Relaxed structures: amorphous SiO2/HfO2 with an oxide layer of 75% Sr and 25% Na

Each slab has the added oxide between SiO2 below and HfO2 above. Learned potentials melted, quenched and relaxed it. DFT then relaxed only its middle, for up to 12 steps.

A slab (Hf24Na2O103Si24Sr6), relaxed in r2SCAN:
159
Lattice="10.5 0 0 0 10.5 0 0 0 29" pbc="T T F"
O 8.869 8.301 5.379
O 10.175 5.834 5.5
O 0.759 0.532 5.636
O 6.502 7.397 5.626
O 6.655 10.052 5.629
O 0.396 3.266 5.682
O 6.299 2.237 5.765
O 8.28 4 5.78
O 0.887 8.255 5.941
Si 7.415 8.677 6.023
Si 10.03 7.358 6.067
Si 9.808 4.388 6.175
O 5.803 4.938 6.178
Si 6.811 3.659 6.372
Si 0.844 1.93 6.487
Si 6.358 0.833 6.61
Si 0.954 9.727 6.622
Si 6.037 6.415 6.821
O 2.39 1.992 7.05
O 4.859 0.7 7.326
O 2.43 9.941 7.29
O 7.738 0.859 7.509
O 4.779 7.23 7.463
O 9.678 7.114 7.63
O 10.159 9.803 7.644
O 10.222 1.77 7.687
O 7.6 8.695 7.665
Si 3.263 0.778 7.76
O 9.866 4.404 7.789
O 6.827 3.411 7.968
O 7.197 6.24 7.98
Si 9.21 0.554 8.156
Si 8.287 7.394 8.398
O 2.878 5.903 8.53
O 4.265 3.652 8.787
Si 3.914 7.117 8.806
O 1.618 3.649 8.924
Si 5.821 3.585 9.195
Si 0.079 4.114 9.219
Si 2.929 4.477 9.277
O 3.033 8.374 9.306
O 3.08 0.993 9.362
O 9.036 0.269 9.713
O 9.789 2.931 9.982
O 8.562 7.495 9.952
O 4.823 6.622 10.076
O 0.284 5.285 10.347
O 6.344 3.649 10.615
O 0.651 8.084 10.591
Si 2.204 8.457 10.723
O 3.109 4.795 10.858
Si 2.704 1.026 10.972
Si 9.621 7.839 11.149
Si 8.407 0.127 11.244
O 6.83 0.242 11.225
O 2.434 9.927 11.34
O 1.288 1.823 11.351
Si 3.935 6.101 11.392
Si 10.248 2.418 11.454
O 3.033 7.442 11.721
O 9.104 9.219 11.793
O 3.919 1.511 11.856
O 9.169 1.378 12.042
Si 0.244 5.318 12.041
O 9.647 6.578 12.184
O 10.232 3.757 12.393
Sr 5.104 9.651 12.422
O 4.857 5.634 12.562
Sr 5.956 2.711 12.775
O 1.404 5.567 13.079
Na 1.857 3.134 13.645
O 6.291 7.478 13.788
O 7.623 10.366 13.91
Si 5.667 5.981 13.981
O 6.72 4.772 14.104
Na 10.309 9.176 14.644
O 5.028 9.725 14.813
O 10.281 0.9 14.932
O 3.172 1.204 15.032
O 5.758 1.777 15.092
O 4.573 5.86 15.133
Hf 7.01 8.91 15.119
Hf 8.359 1.23 15.226
Sr 8.712 5.494 15.386
Si 4.634 0.651 15.529
O 8.671 7.947 15.497
Sr 2.389 6.372 15.576
O 1.337 3.084 15.871
O 8.41 3.097 15.903
O 1.774 9.367 16.006
Hf 1.443 0.926 16.087
Sr 5.265 3.882 16.516
O 7.89 10.457 16.553
O 4.564 0.299 17.125
O 6.619 8.401 17.146
O 7.127 5.199 17.378
O 2.94 4.84 17.475
O 10.195 4.946 17.491
O 10.383 10.172 17.455
O 10.328 7.6 17.619
O 3.23 7.742 17.56
Hf 1.237 3.568 17.78
Hf 8.656 8.851 17.767
Hf 8.257 3.47 17.923
O 1.74 1.574 18.017
Hf 1.444 8.708 17.965
Hf 4.891 8.9 18
O 6.647 2.524 18.128
O 9.927 2.488 18.526
Hf 3.296 5.989 19.13
O 5.082 7.118 19.089
O 8.355 7.242 19.086
Hf 10.424 0.686 19.203
Hf 6.728 5.988 19.196
Hf 10.198 6.131 19.154
O 1.538 7.083 19.326
Sr 4.904 1.679 19.45
O 8.782 9.983 19.471
O 1.47 4.575 19.62
O 4.992 4.633 19.58
O 8.483 4.697 19.636
O 5.023 9.808 19.642
O 1.445 9.862 19.593
O 3.27 0.615 21.271
O 6.775 0.619 21.275
O 10.267 0.62 21.271
O 3.272 5.866 21.28
O 6.778 5.868 21.279
O 10.27 5.871 21.283
O 3.27 3.339 21.469
O 6.775 3.342 21.474
O 10.274 3.343 21.479
O 3.275 8.588 21.465
O 6.779 8.591 21.469
O 10.274 8.59 21.471
Hf 1.523 4.457 21.767
Hf 5.023 4.457 21.76
Hf 8.524 4.46 21.767
Hf 1.525 9.706 21.751
Hf 5.026 9.706 21.754
Hf 8.526 9.71 21.757
Hf 3.271 1.868 22.856
Hf 6.773 1.87 22.861
Hf 10.272 1.868 22.861
Hf 3.276 7.122 22.861
Hf 6.777 7.122 22.862
Hf 10.275 7.124 22.866
O 1.52 0.575 23.222
O 5.022 0.575 23.227
O 8.522 0.577 23.232
O 1.525 5.829 23.237
O 5.028 5.826 23.232
O 8.524 5.83 23.241
O 1.524 3.017 23.294
O 5.019 3.017 23.284
O 8.522 3.019 23.293
O 1.528 8.271 23.284
O 5.026 8.269 23.282
O 8.526 8.273 23.289

A slab (Hf24Na2O103Si24Sr6), relaxed in r2SCAN:
159
Lattice="10.5 0 0 0 10.5 0 0 0 29" pbc="T T F"
O 4.819 0.511 5.356
O 2.461 5.691 5.519
O 5.513 8.206 5.508
O 1.726 8.403 5.622
O 7.354 10.024 5.623
O 10.147 10.12 5.596
O 2.208 0.648 5.684
O 3.628 3.132 5.71
O 5.112 5.533 5.696
O 7.657 6.452 5.661
O 10.402 6.494 5.889
Si 3.611 1.467 6.032
Si 5.764 9.775 5.951
Si 3.704 4.766 6.122
Si 6.106 6.777 6.099
Si 1.202 9.896 6.102
Si 1.471 6.856 6.157
Si 8.765 9.824 6.44
Si 8.962 6.721 6.631
O 8.879 8.307 7.036
O 8.666 0.412 7.63
O 3.866 1.414 7.633
O 5.441 9.821 7.558
O 3.632 4.993 7.743
O 6.324 6.992 7.705
O 1.096 9.805 7.706
O 8.414 3.063 7.778
O 1.766 6.825 7.766
O 8.94 5.704 7.911
Si 5.03 0.634 8.449
Si 7.987 1.631 8.427
O 6.371 1.542 8.5
Si 3.048 6.274 8.587
Si 8.961 4.293 8.708
O 4.09 7.516 8.786
O 2.481 2.951 9.093
O 0.04 3.918 9.068
Si 5.661 7.37 9.146
Si 0.927 10.234 9.249
O 0.465 1.267 9.273
Si 1.04 2.759 9.635
Sr 4.54 3.465 9.689
O 4.707 0.473 9.985
O 8.305 1.466 10.037
O 7.991 4.446 10.004
O 2.88 5.601 10.039
O 5.932 6.018 9.987
O 2.368 9.941 9.966
O 6 8.658 10.079
O 10.415 9.283 10.101
Si 7.027 5.304 11.002
Si 5.427 9.894 11.004
O 0.983 2.863 11.255
O 2.384 7.685 11.421
Si 2.572 9.28 11.427
Si 8.07 1.043 11.64
Si 2.764 6.156 11.576
O 6.632 0.151 11.707
Si 10.259 9.292 11.744
O 6 4.257 11.752
O 7.739 6.39 11.884
O 4.116 9.534 11.929
O 3.514 3.517 11.99
O 9.222 10.459 12.099
O 1.631 5.274 12.302
O 9.865 7.861 12.328
O 1.291 9.736 12.345
Si 1.859 3.61 12.367
O 4.14 5.982 12.418
O 8.012 2.174 12.719
Si 4.695 4.454 12.771
Si 8.709 6.929 13.154
O 1.492 3.1 13.783
O 9.377 5.645 13.836
Na 6.101 1.939 14.116
O 4.888 4.026 14.249
O 7.928 7.844 14.18
Sr 9.691 2.704 14.703
Sr 0.909 6.04 15.014
Sr 2.232 9.76 15.31
O 4.014 0.901 15.485
Sr 2.97 3.031 15.658
Sr 8.655 9.659 15.657
O 0.506 0.862 15.796
Na 8.228 6.103 15.838
O 6.891 0.838 15.853
O 0.365 8.156 15.928
O 0.417 4.097 16.103
Hf 5.301 0.747 16.94
O 4.512 9.321 17.344
O 7.334 3.327 17.447
O 4.685 2.755 17.457
O 7.186 9.075 17.512
O 1.737 6.137 17.64
O 4.482 6.094 17.554
O 9.74 6.128 17.613
O 6.992 6.157 17.667
O 1.858 9.607 17.663
Hf 0.689 0.905 17.782
O 1.949 2.639 17.762
Hf 0.453 7.873 17.942
Hf 5.74 4.453 18.015
Hf 5.666 7.771 18.034
O 9.761 9.969 18.034
Hf 0.422 4.354 18.059
O 9.881 2.352 18.187
O 4.339 0.79 19.045
Hf 8.187 2.769 19.136
Hf 3.298 2.546 19.225
Hf 3.083 6.095 19.176
Hf 8.388 6.15 19.197
Hf 8.185 9.516 19.186
Hf 3.195 9.601 19.178
O 4.269 4.356 19.442
O 9.47 7.871 19.395
O 7.376 0.891 19.539
O 9.434 4.434 19.474
O 4.268 7.845 19.483
O 1.749 7.864 19.622
O 1.795 0.837 19.653
O 1.756 4.42 19.662
O 6.901 4.42 19.707
O 6.924 7.842 19.707
O 2.919 2.622 21.317
O 8.172 2.622 21.334
O 2.915 6.12 21.316
O 8.167 6.125 21.334
O 2.921 9.635 21.318
O 8.176 9.631 21.335
O 0.39 2.622 21.521
O 5.646 2.624 21.527
O 0.387 6.121 21.517
O 5.641 6.126 21.52
O 0.393 9.623 21.522
O 5.647 9.627 21.526
Hf 1.507 0.874 21.803
Hf 6.761 0.875 21.82
Hf 1.503 4.372 21.8
Hf 6.757 4.374 21.817
Hf 1.502 7.872 21.799
Hf 6.756 7.875 21.817
Hf 4.166 2.623 22.907
Hf 9.424 2.619 22.917
Hf 4.165 6.123 22.905
Hf 9.421 6.12 22.916
Hf 4.169 9.627 22.905
Hf 9.426 9.622 22.918
O 0.073 0.871 23.338
O 2.876 0.878 23.278
O 5.316 0.874 23.339
O 8.13 0.874 23.296
O 0.069 4.371 23.335
O 2.872 4.375 23.274
O 5.312 4.377 23.335
O 8.126 4.373 23.291
O 0.069 7.868 23.333
O 2.873 7.876 23.268
O 5.311 7.874 23.336
O 8.127 7.874 23.291

A slab (Hf24Na2O103Si24Sr6), relaxed in r2SCAN:
159
Lattice="10.5 0 0 0 10.5 0 0 0 29" pbc="T T F"
O 3.032 5.545 5.408
O 1.016 7.548 5.442
O 3.666 2.724 5.484
O 10.329 9.98 5.633
O 8.821 7.913 5.709
O 6.169 8.656 5.833
O 4.324 0.111 5.869
O 1.853 0.997 6.016
O 9.912 2.078 6.129
O 6.963 6.157 6.072
Si 2.386 6.914 6.09
O 3.54 8.05 6.07
Si 10.304 8.427 6.111
Si 3.625 4.202 6.174
Si 3.38 1.358 6.336
Si 7.364 7.682 6.376
Si 4.714 9.126 6.414
Si 0.332 0.782 6.451
O 5.187 4.408 6.541
O 7.902 3.769 6.561
O 10.488 4.592 6.853
Si 6.7 4.818 6.918
Si 9.413 3.357 6.996
O 2.556 3.998 7.397
O 1.871 6.428 7.573
O 10.494 8.426 7.741
Si 1.29 4.928 7.809
O 3.558 1.579 7.943
O 7.48 7.823 7.976
O 4.841 9.188 8.015
O 0.295 0.471 8.055
O 6.757 5.049 8.53
O 9.469 2.91 8.557
Si 10.331 9.633 8.83
O 4.723 3.605 9.157
O 8.768 9.652 9.247
Si 4.234 2.041 9.34
O 1.03 4.46 9.325
Si 7.727 8.454 9.402
O 5.301 0.815 9.614
Si 4.97 9.687 9.562
Si 10.215 3.626 9.802
Si 5.697 4.764 9.808
O 0.171 7.106 9.97
O 4.724 6.017 10.148
O 6.402 9.034 10.105
Sr 2.497 7.068 10.312
O 0.518 10.084 10.299
O 8.107 7.231 10.426
O 3.834 9.041 10.434
O 9.307 4.778 10.514
O 3.216 1.85 10.608
O 10.459 2.386 10.775
Si 9.511 6.428 10.757
O 6.46 4.37 11.172
Si 0.124 0.807 11.357
Sr 6.045 7.177 11.762
O 9.291 0.629 12.181
Si 3.006 1.381 12.154
Sr 8.179 2.89 12.242
O 1.403 1.104 12.36
O 1.671 5.502 12.375
O 9.624 6.536 12.388
O 3.637 10.477 12.745
Si 0.259 5.557 13.131
O 3.599 2.48 13.15
O 9.924 4.235 13.502
Sr 3.717 4.822 13.483
O 4.37 8.245 13.732
O 1.726 8.66 13.692
Si 3.198 9.388 13.864
Na 8.431 10.014 13.87
O 7.071 8.223 13.979
O 5.697 6.104 14.204
Na 0.853 2.622 14.308
O 7.539 1.652 14.466
O 0.477 6.381 14.565
Si 5.683 7.677 14.584
Si 1.114 7.819 14.992
Sr 8.213 6.094 15.088
Sr 4.705 1.649 15.188
O 3.24 10.142 15.31
O 2.928 3.691 15.525
Si 7.884 2.555 15.725
O 6.779 3.793 15.763
O 10.375 8.534 15.768
O 9.454 2.997 16.005
O 2.416 7.68 15.952
O 5.567 8.057 16.144
O 7.416 1.959 17.205
Hf 2.909 9.186 17.193
Hf 2.937 4.09 17.348
O 8.176 7.522 17.292
O 1.071 5.213 17.422
O 1.088 10.406 17.381
O 4.881 10.388 17.394
O 4.761 5.157 17.489
O 8.162 10.024 17.589
O 8.236 4.751 17.685
Hf 6.42 8.869 17.735
Hf 9.932 8.888 17.725
O 4.415 2.621 17.765
Hf 6.308 3.733 17.845
Hf 10.113 3.78 17.762
O 1.541 2.756 18.095
O 1.435 8.134 18.298
O 4.13 8.081 18.391
O 9.709 2.213 18.929
Hf 1.028 1.019 18.995
Hf 4.793 1.043 19.019
Hf 8.064 1.021 18.989
Hf 8.165 6.32 18.985
Hf 1.063 6.386 19.095
Hf 4.739 6.379 19.093
O 6.491 7.502 19.206
O 9.793 7.491 19.23
O 2.917 0.201 19.404
O 6.442 2.311 19.372
O 6.399 5.018 19.515
O 9.977 4.992 19.526
O 2.899 5.349 19.451
O 6.386 10.232 19.505
O 9.905 10.255 19.494
O 1.152 0.981 21.178
O 4.659 0.983 21.173
O 8.162 0.977 21.182
O 1.148 6.228 21.178
O 4.657 6.228 21.174
O 8.154 6.227 21.178
O 1.152 3.704 21.367
O 4.655 3.707 21.367
O 8.153 3.7 21.367
O 1.156 8.956 21.369
O 4.66 8.958 21.358
O 8.162 8.953 21.369
Hf 2.903 4.824 21.66
Hf 6.406 4.824 21.661
Hf 9.901 4.823 21.66
Hf 2.909 10.075 21.656
Hf 6.413 10.076 21.656
Hf 9.909 10.076 21.667
Hf 1.155 2.24 22.759
Hf 4.656 2.241 22.756
Hf 8.155 2.239 22.762
Hf 1.153 7.49 22.759
Hf 4.656 7.493 22.751
Hf 8.155 7.488 22.76
O 2.911 0.951 23.124
O 6.407 0.952 23.125
O 9.91 0.951 23.139
O 2.904 6.204 23.124
O 6.406 6.202 23.13
O 9.903 6.199 23.13
O 2.904 3.392 23.187
O 6.404 3.393 23.191
O 9.903 3.391 23.187
O 2.91 8.643 23.181
O 6.404 8.643 23.182
O 9.906 8.641 23.195

A slab (Hf24Na2O103Si24Sr6), relaxed in r2SCAN:
159
Lattice="10.5 0 0 0 10.5 0 0 0 29" pbc="T T F"
O 9.397 2.346 5.282
O 0.727 4.237 5.316
O 8.346 4.826 5.289
Si 9.644 3.925 5.684
O 1.41 1.772 5.752
O 10.32 10.194 5.773
O 6.551 6.678 5.896
O 3.377 3.662 5.96
Si 10.37 1.303 6.068
Si 1.814 3.294 6.162
O 2.364 9.515 6.277
Si 7.235 5.285 6.406
O 4.699 8.564 6.501
O 6.019 4.172 6.551
Si 0.819 9.331 6.728
O 4.219 6.012 6.821
Si 4.443 4.417 6.944
Si 5.361 7.169 6.888
O 0.429 7.787 7.056
O 9.6 4.135 7.271
Si 3.451 9.07 7.405
O 9.992 1.498 7.65
O 1.483 3.366 7.76
O 7.773 5.666 7.915
O 2.749 7.837 8.243
O 0.869 9.965 8.228
Si 0.24 4.218 8.39
Si 1.226 7.245 8.405
O 5.928 7.349 8.416
O 4.053 10.207 8.408
O 4.112 3.984 8.468
O 0.948 5.666 8.501
Si 10.428 0.563 8.903
Si 7.208 6.425 9.172
O 8.957 0.233 9.577
O 0.425 7.953 9.621
O 6.203 0.56 9.723
O 9.786 4.057 9.723
Si 4.674 10.497 9.9
O 0.865 1.184 10.034
Si 3.566 4.207 9.985
O 7.048 5.052 10.072
O 8.385 7.203 10.066
Si 7.673 0.872 10.402
O 2.279 3.284 10.352
O 3.043 5.707 10.355
O 3.571 1.019 10.528
O 7.843 2.504 10.487
Si 8.328 4.053 10.502
Si 2.155 1.742 10.825
Si 9.967 7.39 10.796
O 4.786 9.205 10.902
O 4.738 3.75 10.976
O 0.52 6.22 11.354
Si 2.139 6.317 11.584
O 2.646 7.859 11.777
O 7.683 0.254 11.9
O 8.585 4.618 12
O 9.669 8.366 11.993
Si 4.015 8.707 12.308
O 1.748 1.566 12.369
Sr 7.316 8.315 12.438
Si 5.162 3.535 12.509
O 5.994 2.217 12.769
O 6.063 4.841 12.93
O 2.487 5.569 12.957
Sr 1.055 9.534 13.049
O 9.773 1.769 13.191
O 5.054 7.837 13.174
O 3.451 9.89 13.188
Si 7.676 4.902 13.344
Hf 7.783 1.645 13.487
O 3.851 3.43 13.489
Si 0.789 2.001 13.65
O 1.199 3.525 14.004
Si 2.585 4.365 14.038
O 7.931 6.31 14.061
O 7.93 3.576 14.246
Na 4.975 6.045 14.552
O 1.119 0.954 14.814
O 7.208 0.846 15.108
O 1.59 8.697 15.2
O 3.04 4.863 15.455
Sr 4.072 9.222 15.546
O 9.3 9.835 15.756
Sr 4.726 2.792 15.999
Sr 8.705 7.568 16.249
O 5.848 4.853 16.334
Hf 0.807 10.057 16.341
Na 1.753 6.551 16.358
Sr 8.21 4.189 16.529
Hf 8.053 0.342 16.979
O 2.716 0.032 17.073
O 10.061 5.735 17.06
O 6.507 9.611 17.219
O 3.949 7.478 17.272
O 7.062 2.147 17.447
O 10.044 1.174 17.604
O 0.213 8.434 17.55
Hf 5.186 5.862 17.884
O 6.861 7.021 17.857
O 3.421 2.441 17.992
O 3.235 5.537 18.633
Hf 3.212 0.481 18.926
O 8.931 3.966 18.91
O 8.447 9.491 18.895
Hf 10.245 5.547 18.956
Hf 6.517 8.6 19.003
O 5.405 4.19 19.114
O 4.547 9.433 19.142
Hf 10.249 2.365 19.208
O 1.092 4.009 19.173
Hf 3.198 7.769 19.181
Hf 6.677 2.661 19.332
Hf 3.122 3.73 19.383
Hf 10.298 8.716 19.412
O 1.852 9.433 19.411
O 1.281 6.914 19.738
O 9.012 6.971 19.709
O 5.105 1.513 19.787
O 1.623 1.577 19.811
O 5.087 7.029 19.781
O 8.472 1.606 19.851
O 3.31 2.879 21.414
O 6.81 2.88 21.415
O 10.304 2.883 21.416
O 3.309 8.13 21.426
O 6.811 8.133 21.427
O 10.303 8.134 21.428
O 3.312 0.352 21.611
O 6.813 0.352 21.614
O 10.311 0.354 21.614
O 3.312 5.605 21.618
O 6.814 5.606 21.619
O 10.312 5.607 21.622
Hf 1.562 1.468 21.897
Hf 5.063 1.467 21.897
Hf 8.561 1.47 21.9
Hf 1.562 6.72 21.911
Hf 5.064 6.719 21.911
Hf 8.562 6.723 21.914
Hf 3.312 4.13 23
Hf 6.813 4.13 23.002
Hf 10.312 4.131 23.003
Hf 3.312 9.386 23.006
Hf 6.812 9.385 23.009
Hf 10.311 9.387 23.01
O 1.563 0.033 23.428
O 5.061 0.032 23.429
O 8.562 0.034 23.431
O 1.561 2.837 23.368
O 5.062 2.836 23.369
O 8.56 2.837 23.375
O 1.565 5.278 23.434
O 5.062 5.276 23.433
O 8.563 5.278 23.435
O 1.559 8.091 23.381
O 5.061 8.09 23.383
O 8.559 8.091 23.389

A slab (Hf24Na2O103Si24Sr6), relaxed in r2SCAN:
159
Lattice="10.5 0 0 0 10.5 0 0 0 29" pbc="T T F"
O 6.332 1.3 5.242
O 9.19 0.723 5.263
O 3.861 0.31 5.405
O 1.359 10.039 5.489
O 3.289 8.157 5.669
O 3.444 5.372 5.822
Si 7.74 1.018 6.016
Si 10.483 0.13 6.134
Si 4.929 1.329 6.096
Si 2.856 9.693 6.051
O 4.402 2.863 6.176
Si 3.821 6.833 6.448
O 5.456 6.79 6.465
O 7.414 4.981 6.735
O 1.947 3.514 6.821
Si 3.469 4.04 6.771
O 8.003 7.577 6.831
O 7.447 10.14 6.798
O 0.426 1.409 7.004
O 7.867 2.301 7.003
O 9.841 3.925 6.969
O 9.927 9.384 7.007
Si 6.879 6.454 7.16
Si 0.567 2.962 7.395
Si 8.284 3.799 7.431
Si 8.409 9.022 7.436
O 5.157 0.792 7.629
O 3.045 9.826 7.682
O 3.082 6.84 7.926
O 3.98 4.497 8.276
O 5.314 8.679 8.449
Si 4.472 10.071 8.455
O 6.716 6.516 8.779
O 0.556 2.949 9.013
O 8.104 3.951 9.023
O 8.279 9.181 9.028
Si 3.337 5.736 9.101
Si 5.648 7.452 9.51
O 2.141 4.995 9.896
O 4.333 0.172 9.954
O 4.362 6.617 10.017
Sr 7.761 1.944 10.073
Si 1.598 3.45 10.176
O 2.788 2.33 10.279
Si 7.782 9.046 10.593
O 6.448 8.076 10.77
O 9.23 5.562 10.892
Si 3.945 1.422 10.975
O 5.246 2.506 11.047
O 9.044 8.334 11.36
O 7.349 10.342 11.38
O 9.672 1.512 11.465
O 0.931 3.53 11.639
O 7.08 4.189 11.762
Si 9.605 6.882 11.776
O 0.69 7.006 11.925
O 4.655 5.045 12.036
Si 5.564 3.716 12.104
Si 8.484 4.854 12.174
O 3.741 0.744 12.396
Si 10.367 2.549 12.439
Na 10.101 10.151 12.668
O 3.191 7.161 12.774
O 9.24 3.68 12.967
Sr 5.523 9.553 12.984
O 8.673 6.287 13.062
Si 4.431 6.177 13.223
Si 1.633 7.447 13.177
O 5.506 3.131 13.604
O 5.628 7.142 13.652
O 1.262 8.937 13.653
O 0.508 1.964 13.779
Sr 2.431 0.708 14.531
O 4.004 5.234 14.491
O 1.257 6.533 14.466
Si 4.609 3.733 14.912
O 3.329 2.844 15.143
Sr 1.236 4.183 15.071
Sr 7.926 2.602 15.426
Sr 7.572 7.497 15.445
O 6.02 9.619 15.454
Na 4.255 7.743 15.741
O 9.611 9.079 15.715
Hf 0.784 8.086 15.815
O 5.83 3.893 15.945
O 9.533 4.2 15.853
O 2.45 9.19 15.958
O 0.308 6.485 17.101
O 7.888 0.799 17.25
O 4.864 6.318 17.329
O 0.742 0.796 17.392
O 4.191 0.814 17.365
O 7.754 5.992 17.431
Hf 6.014 10.033 17.429
O 1.185 3.852 17.65
O 7.69 8.717 17.611
O 7.758 3.474 17.709
Hf 9.472 4.752 17.721
O 4.367 8.833 17.735
O 0.781 8.83 17.789
Hf 9.454 9.953 17.773
O 3.98 3.823 17.899
Hf 6.017 4.748 17.894
Hf 2.616 9.924 17.925
Si 2.534 4.39 18.417
O 2.49 5.943 18.874
Hf 0.732 1.982 19.039
O 6.054 0.86 19.093
Hf 4.317 1.987 19.052
Hf 7.777 1.994 19.066
Hf 0.697 7.247 19.068
Hf 4.455 7.304 19.064
Hf 7.752 7.277 19.126
O 9.504 0.826 19.298
O 2.53 0.891 19.343
O 9.641 3.349 19.403
O 9.551 6.099 19.354
O 5.975 3.323 19.513
O 6.102 6.027 19.5
O 2.567 8.492 19.516
O 9.489 8.625 19.486
O 6.066 8.567 19.571
O 2.443 3.347 19.665
O 0.788 2.162 21.213
O 4.284 2.163 21.215
O 7.787 2.162 21.215
O 0.788 7.413 21.218
O 4.285 7.412 21.219
O 7.784 7.414 21.218
O 0.785 4.684 21.406
O 4.286 4.685 21.411
O 7.786 4.685 21.409
O 0.785 9.934 21.409
O 4.289 9.937 21.408
O 7.785 9.934 21.412
Hf 2.535 3.566 21.699
Hf 6.035 3.567 21.699
Hf 9.536 3.566 21.699
Hf 2.537 8.817 21.702
Hf 6.034 8.815 21.705
Hf 9.536 8.816 21.703
Hf 0.786 0.901 22.795
Hf 4.287 0.901 22.796
Hf 7.786 0.9 22.797
Hf 0.786 6.15 22.797
Hf 4.285 6.15 22.8
Hf 7.786 6.15 22.798
O 2.534 2.19 23.172
O 6.037 2.185 23.166
O 9.536 2.186 23.168
O 2.533 4.999 23.226
O 6.037 4.995 23.228
O 9.536 4.997 23.226
O 2.535 7.441 23.174
O 6.033 7.436 23.174
O 9.536 7.437 23.172
O 6.035 10.244 23.233
O 9.537 10.247 23.229
O 2.537 10.251 23.225

A slab (Hf24Na2O103Si24Sr6), relaxed in r2SCAN:
159
Lattice="10.5 0 0 0 10.5 0 0 0 29" pbc="T T F"
O 3.067 4.83 5.34
O 4.667 7.1 5.408
O 5.625 4.54 5.46
O 2.52 8.545 5.535
O 5.421 1.825 5.72
O 1.335 2.779 5.749
O 0.708 10.421 5.792
Si 4.436 5.567 5.854
O 0.04 7.7 5.869
O 4.965 9.688 5.852
O 9.241 5.176 5.98
Si 4.02 8.399 6.144
O 3.071 0.876 6.241
O 7.597 3.036 6.219
Si 5.995 3.208 6.324
Si 1.106 8.886 6.252
Si 1.522 1.25 6.355
Si 2.011 4.146 6.382
Si 4.64 0.647 6.486
Si 10.241 6.297 6.647
O 1.077 5.396 6.835
Si 8.636 4.002 6.949
O 4.352 5.691 7.474
O 9.753 3.099 7.69
O 2.792 3.655 7.735
O 5.402 3.393 7.849
O 3.855 8.33 7.774
O 1.115 1.322 7.9
O 1.316 8.785 7.879
O 5.012 0.699 8.07
O 7.817 4.798 8.106
O 9.558 6.74 8.067
Si 4.153 4.334 8.333
Si 10.461 2.067 8.708
Si 2.661 8.774 8.796
Si 8.626 5.834 9.035
O 9.405 1.051 9.393
O 3.021 10.238 9.382
Si 4.523 0.402 9.571
O 0.684 2.885 9.908
O 4.1 4.774 9.866
O 7.658 6.732 9.955
O 2.188 7.824 9.961
Na 10.275 8.519 10.04
O 9.555 4.972 10.08
O 5.496 9.741 10.191
O 4.4 1.649 10.526
Si 9.107 1.064 11.043
Si 10.307 3.815 10.964
O 7.551 0.546 11.167
O 9.14 2.699 11.438
Si 4.08 5.444 11.372
O 5.675 5.9 11.533
Si 7.058 6.779 11.492
Si 6.433 9.877 11.497
Sr 2.141 0.851 11.607
Si 2.082 7.853 11.665
O 10.143 0.112 11.757
O 3.154 6.611 11.85
O 7.047 8.391 11.791
Sr 5.879 2.927 11.905
O 0.894 4.374 11.988
O 0.545 7.553 11.957
O 2.633 9.211 12.234
O 3.667 4.137 12.26
O 8.081 6.179 12.571
O 5.66 10.382 12.798
Si 2.126 3.945 13.075
O 1.917 2.385 13.342
Sr 9.601 8.484 13.627
O 5.538 2.175 14.083
Si 8.127 5.488 14.122
Si 6.081 0.659 14.194
O 7.699 0.91 14.186
O 9.145 4.213 14.173
O 6.737 4.659 14.291
O 2.24 4.914 14.314
Hf 7.803 2.791 15.023
O 8.674 6.662 15.084
Sr 1.114 0.816 15.354
O 5.591 10.299 15.447
Sr 4.408 4.039 15.674
O 2.933 9.951 15.74
Sr 0.466 4.475 15.879
O 10.199 8.871 15.879
O 9.468 2.327 16.059
O 2.256 2.797 16.317
O 6.581 2.975 16.488
Si 4.318 10.082 16.453
Hf 9.38 7.696 17.165
Na 2.573 7.63 17.324
O 4.643 8.778 17.387
O 4.613 5.994 17.629
O 0.477 6.357 17.581
O 7.613 8.709 17.603
O 4.372 0.734 17.669
O 7.716 6.203 17.755
O 0.859 0.867 17.857
O 7.769 0.889 17.914
O 4.335 3.248 18.039
Hf 9.55 2 18.066
Hf 6.056 7.431 18.107
Hf 2.42 2.4 18.221
O 0.428 3.515 18.319
Hf 6.205 2.359 18.377
O 8.197 3.328 18.66
O 9.785 8.913 18.89
O 2.535 9.041 19.148
Hf 4.278 4.924 19.333
Hf 0.916 5.297 19.334
Hf 7.83 9.96 19.264
Hf 7.746 5.084 19.421
Hf 4.278 10.021 19.399
Hf 0.882 10.069 19.418
O 2.496 3.912 19.53
O 6.014 8.914 19.575
O 6.042 3.865 19.691
O 6.008 0.939 19.848
O 9.572 0.869 19.846
O 2.639 1 19.843
O 2.595 6.322 19.828
O 6.045 6.331 19.843
O 9.549 5.962 19.901
O 0.814 5.047 21.503
O 4.311 5.045 21.505
O 7.811 5.046 21.503
O 0.813 10.297 21.501
O 4.312 10.296 21.503
O 7.813 10.296 21.5
O 0.814 2.324 21.696
O 4.314 2.323 21.697
O 7.813 2.323 21.695
O 0.814 7.574 21.697
O 4.313 7.572 21.7
O 7.814 7.573 21.696
Hf 2.563 1.21 21.986
Hf 6.063 1.21 21.985
Hf 9.564 1.211 21.985
Hf 2.562 6.46 21.988
Hf 6.063 6.459 21.988
Hf 9.564 6.46 21.987
Hf 0.814 3.795 23.086
Hf 4.314 3.795 23.087
Hf 7.813 3.795 23.086
Hf 0.814 9.047 23.086
Hf 4.314 9.046 23.087
Hf 7.814 9.046 23.084
O 2.564 2.648 23.511
O 6.063 2.65 23.511
O 9.563 2.648 23.509
O 2.56 5.09 23.463
O 6.063 5.091 23.462
O 9.563 5.089 23.459
O 2.563 7.899 23.512
O 6.065 7.901 23.51
O 9.563 7.899 23.511
O 2.561 10.341 23.46
O 6.064 10.341 23.459
O 9.562 10.34 23.457
